Relaxed point defects in Mg3BN3 (P63/m)

Each is one defect in a periodic cell, named by the atoms that it adds and removes. Nearby atoms may have rearranged, and its site needn't be the most stable one. Unless it was free, the lattice is the bulk crystal's, which may come from another functional.

One interstitial H atom (B12HMg36N36, charge -1), loosely relaxed in r2SCAN+rVV10:
85
Lattice="-9.0407 -5.2196 0 0 -10.4392 0 -6.0271 0 8.923" pbc="T T T"
B -9.042 -12.182 0.896
Mg -7.737 -14.203 1.132
Mg -5.434 -12.287 1.111
N -3.873 -10.951 1.124
Mg -7.935 -10.042 1.13
Mg -1.896 -10.027 1.112
Mg -4.73 -9.004 1.126
N -6.667 -8.318 1.136
Mg -8.442 -7.06 1.127
Mg -2.404 -7.072 1.131
B -6.025 -6.962 1.139
N -4.53 -6.839 1.136
N -6.879 -5.727 1.137
Mg -4.904 -4.817 1.127
Mg -1.707 -3.785 1.112
N -3.646 -3.102 1.123
B -3.011 -1.742 1.124
N -1.516 -1.609 1.124
N -9.684 -13.574 1.15
N -7.506 -12.04 1.151
N -0.884 -5.705 1.151
Mg -9.638 -13.805 3.316
Mg -7.331 -11.887 3.312
Mg -10.146 -10.85 3.315
N -11.197 -15.156 3.363
Mg -4.127 -10.85 3.355
N -8.18 -9.92 3.368
N -10.538 -8.823 3.364
N -4.515 -8.837 3.36
B -9.043 -8.693 3.363
B -3.017 -8.705 3.364
Mg -6.626 -8.59 3.364
N -8.407 -7.33 3.359
N -2.386 -7.345 3.369
Mg -10.343 -6.66 3.356
Mg -4.315 -6.666 3.364
Mg -7.135 -5.627 3.363
N -5.156 -4.715 3.359
N -7.51 -3.615 3.368
B -6.018 -3.482 3.364
Mg -3.607 -3.374 3.356
N -5.381 -2.121 3.366
N -9.669 -13.545 5.571
Mg -11.456 -12.293 5.584
B -9.038 -12.181 5.571
N -7.543 -12.044 5.573
N -9.904 -10.953 5.573
Mg -7.93 -10.029 5.582
Mg -10.756 -9.005 5.584
Mg -4.722 -9 5.609
N -12.691 -8.318 5.58
N -6.661 -8.323 5.584
Mg -8.444 -7.069 5.608
B -12.052 -6.961 5.579
B -6.026 -6.962 5.591
N -10.558 -6.835 5.58
N -4.53 -6.831 5.585
N -6.886 -5.731 5.581
Mg -10.931 -4.815 5.584
Mg -4.91 -4.812 5.61
Mg -7.731 -3.777 5.583
Mg -5.431 -1.84 5.583
N -3.867 -0.509 5.58
N -13.511 -14.1 7.811
B -12.034 -13.947 7.811
N -11.408 -12.576 7.802
Mg -13.39 -11.916 7.832
Mg -10.163 -10.861 7.806
N -14.182 -9.875 7.809
N -8.197 -9.93 7.803
N -10.57 -8.853 7.819
B -9.072 -8.702 7.811
Mg -12.648 -8.575 7.821
Mg -6.636 -8.544 7.825
N -8.465 -7.347 7.808
Mg -10.359 -6.671 7.82
Mg -13.15 -5.64 7.821
Mg -7.093 -5.642 7.826
N -11.155 -4.731 7.819
N -7.511 -3.596 7.802
B -6.012 -3.451 7.811
Mg -9.621 -3.376 7.806
N -5.392 -2.078 7.819
Mg -7.333 -1.428 7.807
H -6.027 -6.962 8.365
